Relaxed structures: Im-3m Li(100) on Pm-3n Nb3Sn(100)

5 cells of Li(100) on 2 of Nb3Sn(100), with [012] along [011]; the film is strained by −3.7% and −3.7% in the plane and +7.7% along its normal. The learned potential PET-MAD placed the film on the substrate, for up to three pairs of terminations. DFT then relaxed up to 6 Å on each side of the interface, with the rest of the substrate held and the rest of the film rigid, and the same atoms of each slab alone.

The interface (Li35Nb30Sn10), relaxed in r2SCAN+rVV10:
75
Lattice="5.2912 5.2912 0 -5.2912 5.2912 0 0 0 38.4" pbc="T T F"
Sn -2.651 7.929 7.218
Sn 2.641 7.929 7.218
Nb -4.048 5.28 7.517
Nb -1.253 5.284 7.526
Nb 1.244 5.28 7.517
Nb 4.038 5.284 7.526
Nb -0.005 2.641 8.546
Nb -0.005 7.933 8.546
Nb -2.648 3.971 9.912
Nb 2.643 3.972 9.912
Nb -2.647 6.607 9.918
Nb 2.644 6.607 9.918
Sn 0 5.288 10.061
Sn 0 10.58 10.061
Nb -0.003 2.642 11.269
Nb -0.003 7.933 11.269
Sn -2.646 2.646 12.603
Sn 2.646 2.646 12.603
Nb -3.968 5.291 12.603
Nb -1.323 5.291 12.603
Nb 1.323 5.291 12.603
Nb 3.968 5.291 12.603
Nb 0 2.669 13.896
Nb -0.001 7.921 13.89
Nb -2.632 3.989 15.227
Nb 2.641 3.988 15.223
Sn -5.286 5.291 15.182
Sn 0.007 5.276 15.239
Nb -2.639 6.581 15.224
Nb 2.646 6.584 15.223
Nb -0.007 2.576 16.63
Nb 0.001 7.964 16.588
Nb -4.043 5.283 17.81
Nb -1.281 5.29 17.845
Nb 4.014 5.264 17.776
Sn -2.627 2.646 17.865
Sn 2.615 2.631 17.859
Nb 1.275 5.29 17.883
Nb -0.001 7.915 19.027
Nb -0.016 3.035 19.185
Li 2.761 3.918 20.211
Li -2.807 4.043 20.311
Li -2.411 6.587 20.342
Li 2.514 6.626 20.272
Li -0.091 0.273 20.548
Li 0.023 5.349 21.056
Li 0.169 8.452 21.929
Li 1.175 2.277 22.14
Li -1.541 2.652 22.332
Li 2.721 4.906 22.568
Li -2.839 4.951 23.542
Li -1.733 7.808 23.85
Li -0.437 0.56 23.98
Li 0.334 4.047 24.035
Li 1.47 7.024 23.959
Li 1.481 1.71 25.711
Li -1.693 2.768 25.711
Li 2.539 4.884 25.711
Li -0.635 5.943 25.711
Li 0.423 9.117 25.711
Li -0.636 0.653 27.532
Li 0.422 3.828 27.532
Li -2.753 4.886 27.532
Li 1.48 7.003 27.532
Li -1.695 8.061 27.532
Li 1.481 1.715 29.373
Li -1.694 2.773 29.373
Li 2.539 4.89 29.373
Li -0.635 5.948 29.373
Li 0.423 9.122 29.373
Li -0.636 0.657 31.333
Li 0.422 3.831 31.333
Li -2.752 4.889 31.333
Li 1.481 7.006 31.333
Li -1.694 8.064 31.333

The strained slab of Im-3m Li(100) alone (Li35), relaxed in r2SCAN+rVV10:
35
Lattice="5.2912 5.2912 0 -5.2912 5.2912 0 0 0 25.6" pbc="T T F"
Li 0.426 3.804 6.968
Li -2.749 4.862 6.968
Li 4.659 5.92 6.968
Li 1.484 6.978 6.968
Li -1.691 8.036 6.968
Li 1.484 1.686 9.034
Li -1.69 2.745 9.034
Li 2.542 4.861 9.034
Li -0.632 5.919 9.034
Li 0.426 9.094 9.034
Li 0.426 3.802 10.997
Li -2.749 4.86 10.997
Li 4.659 5.918 10.997
Li 1.484 6.977 10.997
Li -1.69 8.035 10.997
Li 1.484 1.685 12.799
Li -1.69 2.743 12.799
Li 2.543 4.859 12.799
Li -0.632 5.917 12.799
Li 0.426 9.092 12.799
Li 0.425 3.803 14.619
Li -2.75 4.861 14.619
Li 4.658 5.919 14.619
Li 1.483 6.978 14.619
Li -1.692 8.036 14.619
Li 1.484 1.69 16.46
Li -1.69 2.748 16.46
Li 2.543 4.864 16.46
Li -0.632 5.923 16.46
Li 0.426 9.097 16.46
Li 0.426 3.806 18.42
Li -2.749 4.864 18.42
Li 4.659 5.923 18.42
Li 1.484 6.981 18.42
Li -1.691 8.039 18.42

The interface (Li35Nb30Sn10), relaxed in r2SCAN+rVV10:
75
Lattice="5.2912 5.2912 0 -5.2912 5.2912 0 0 0 38.4" pbc="T T F"
Nb -0.02 2.636 6.914
Nb -0.02 7.927 6.914
Sn -0.002 5.283 7.9
Sn -0.002 10.574 7.9
Nb -2.647 3.886 8.172
Nb 2.644 3.886 8.172
Nb -2.649 6.684 8.184
Nb 2.642 6.684 8.184
Nb 0.001 2.639 9.351
Nb 0.001 7.93 9.351
Nb -3.968 5.288 10.676
Nb -1.322 5.29 10.675
Nb 1.323 5.288 10.676
Nb 3.969 5.29 10.675
Sn -2.643 2.644 10.792
Sn -2.644 7.935 10.792
Nb 0 2.646 12.044
Nb 0 7.937 12.044
Sn 0 0 13.367
Nb -2.646 3.968 13.367
Nb 2.646 3.968 13.367
Sn 0 5.291 13.367
Nb -2.646 6.614 13.367
Nb 2.646 6.614 13.367
Nb 0.001 2.646 14.681
Nb -0.001 7.936 14.681
Sn -2.646 2.646 15.963
Sn 2.646 2.646 15.966
Nb -3.935 5.294 16.011
Nb -1.365 5.29 15.977
Nb 1.364 5.293 15.978
Nb 3.934 5.29 16.009
Nb -0.001 2.639 17.316
Nb 0.001 7.946 17.319
Nb -2.657 3.971 18.534
Nb 2.668 3.967 18.539
Nb -2.672 6.618 18.541
Nb 2.652 6.617 18.536
Sn -0.002 5.293 18.578
Sn 5.287 5.293 18.691
Li 0.045 2.627 20.099
Li -0.063 7.959 20.11
Li 1.372 5.182 20.971
Li -1.371 5.381 20.972
Li -3.94 5.166 21.323
Li 3.922 5.468 21.348
Li 2.617 7.957 21.321
Li -2.639 7.931 21.655
Li -0.314 3.594 22.834
Li 0.326 6.903 22.865
Li 0.552 1.359 23.99
Li 1.884 4.755 24.037
Li -1.877 5.724 24.022
Li -0.506 9.179 23.954
Li 2.671 7.873 24.211
Li -0.511 3.656 25.941
Li -3.686 4.715 25.941
Li 3.722 5.773 25.941
Li 0.547 6.831 25.941
Li -2.628 7.889 25.941
Li 0.546 1.542 27.762
Li 1.604 4.717 27.762
Li -1.571 5.775 27.762
Li 2.662 7.891 27.762
Li -0.513 8.95 27.762
Li -0.511 3.662 29.603
Li -3.686 4.72 29.603
Li 3.722 5.778 29.603
Li 0.547 6.836 29.603
Li -2.628 7.895 29.603
Li 0.546 1.545 31.563
Li 1.605 4.72 31.563
Li -1.57 5.778 31.563
Li 2.663 7.895 31.563
Li -0.512 8.953 31.563
